Relaxed surfaces of YSi2 (I41/amd)

Miller indices refer to the conventional cell with roughly a = 4.0 Å, c = 14.6 Å. A slab's termination, or an adsorbate's site, needn't be the most stable one. Unless it was free, the lattice is the bulk crystal's, which may come from another functional.

A (112) slab (16 Si and 8 Y atoms), relaxed in r2SCAN:
24
Lattice="5.6712 0 0 0 7.7017 0 0 0 24.0833" pbc="T T F"
Si 3.484 0.429 7.528
Si 5.023 4.28 7.528
Y 0.685 1.51 8.233
Y 2.151 5.361 8.233
Si 3.49 2.636 8.361
Si 5.017 6.487 8.361
Si 2.172 3.133 10.303
Si 0.664 6.984 10.303
Y 3.537 0.39 10.738
Y 4.97 4.241 10.738
Si 0.705 1.482 11.143
Si 2.131 5.333 11.143
Si 4.966 2.043 12.94
Si 3.54 5.894 12.94
Y 2.135 3.136 13.346
Y 0.701 6.987 13.346
Si 3.5 0.393 13.78
Si 5.007 4.244 13.78
Si 2.181 0.89 15.722
Si 0.654 4.74 15.722
Y 4.987 2.016 15.85
Y 3.52 5.866 15.85
Si 2.188 3.096 16.555
Si 0.648 6.947 16.555

A (112) slab with H added as an adsorbate (1 H, 32 Si and 16 Y atoms), relaxed in r2SCAN with the first 24 atoms held:
49
Lattice="5.6712 7.7017 0 -5.6712 7.7017 0 0 0 24.0833" pbc="T T F"
Si -0.648 4.28 6.278
Si -2.188 8.131 6.278
Si 3.484 8.131 6.278
Si -0.648 11.982 6.278
Y 0.685 1.51 6.983
Y -3.52 5.361 6.983
Y 2.151 5.361 6.983
Y 0.685 9.212 6.983
Si -0.654 6.487 7.111
Si -2.181 10.338 7.111
Si 3.49 10.338 7.111
Si -0.654 14.189 7.111
Si 2.172 3.133 9.053
Si -5.007 6.984 9.053
Si 0.664 6.984 9.053
Si 2.172 10.834 9.053
Y -0.701 4.241 9.488
Y -2.135 8.092 9.488
Y 3.537 8.092 9.488
Y -0.701 11.943 9.488
Si 0.705 1.482 9.893
Si -3.54 5.333 9.893
Si 2.131 5.333 9.893
Si 0.705 9.184 9.893
Si -0.703 2.042 11.683
Si -2.137 5.9 11.702
Si 3.542 5.897 11.686
Si -0.692 9.763 11.679
Y 2.127 3.138 12.077
Y -4.982 6.982 12.099
Y 0.706 6.986 12.111
Y 2.138 10.844 12.103
Si -0.669 4.242 12.511
Si -2.148 8.114 12.507
Si 3.505 8.098 12.522
Si -0.685 11.947 12.56
Si 0.676 4.811 14.399
Si -3.457 8.542 14.403
Si 2.196 8.621 14.454
Si 0.665 12.448 14.487
Y -0.684 2.046 14.582
Y -2.139 5.843 14.603
Y 3.527 5.899 14.595
Y -0.659 9.722 14.597
Si 2.216 3.116 15.28
Si -5.016 6.954 15.299
Si 0.684 6.981 15.325
Si 2.208 10.812 15.32
H 1.207 2.62 16.329

A (112) slab with H added as an adsorbate (1 H, 32 Si and 16 Y atoms), relaxed in r2SCAN with the first 24 atoms held:
49
Lattice="5.6712 7.7017 0 -5.6712 7.7017 0 0 0 24.0833" pbc="T T F"
Si -0.648 4.28 6.278
Si -2.188 8.131 6.278
Si 3.484 8.131 6.278
Si -0.648 11.982 6.278
Y 0.685 1.51 6.983
Y -3.52 5.361 6.983
Y 2.151 5.361 6.983
Y 0.685 9.212 6.983
Si -0.654 6.487 7.111
Si -2.181 10.338 7.111
Si 3.49 10.338 7.111
Si -0.654 14.189 7.111
Si 2.172 3.133 9.053
Si -5.007 6.984 9.053
Si 0.664 6.984 9.053
Si 2.172 10.834 9.053
Y -0.701 4.241 9.488
Y -2.135 8.092 9.488
Y 3.537 8.092 9.488
Y -0.701 11.943 9.488
Si 0.705 1.482 9.893
Si -3.54 5.333 9.893
Si 2.131 5.333 9.893
Si 0.705 9.184 9.893
Si -0.697 2.034 11.692
Si -2.126 5.874 11.692
Si 3.535 5.896 11.686
Si -0.687 9.767 11.691
Y 2.145 3.142 12.102
Y -4.973 6.982 12.099
Y 0.708 6.987 12.099
Y 2.149 10.837 12.093
Si -0.664 4.238 12.529
Si -2.16 8.098 12.497
Si 3.502 8.098 12.523
Si -0.673 11.962 12.531
Si 0.651 4.767 14.449
Si -3.579 8.65 14.369
Si 0.663 12.447 14.45
Si 2.181 8.606 14.458
Y -0.7 2.024 14.603
Y -2.149 5.918 14.604
Y 3.537 5.906 14.596
Y -0.682 9.701 14.597
Si 2.152 3.167 15.326
Si -5.031 6.946 15.314
Si 0.684 6.954 15.344
H -2.321 8.273 15.334
Si 2.186 10.808 15.303
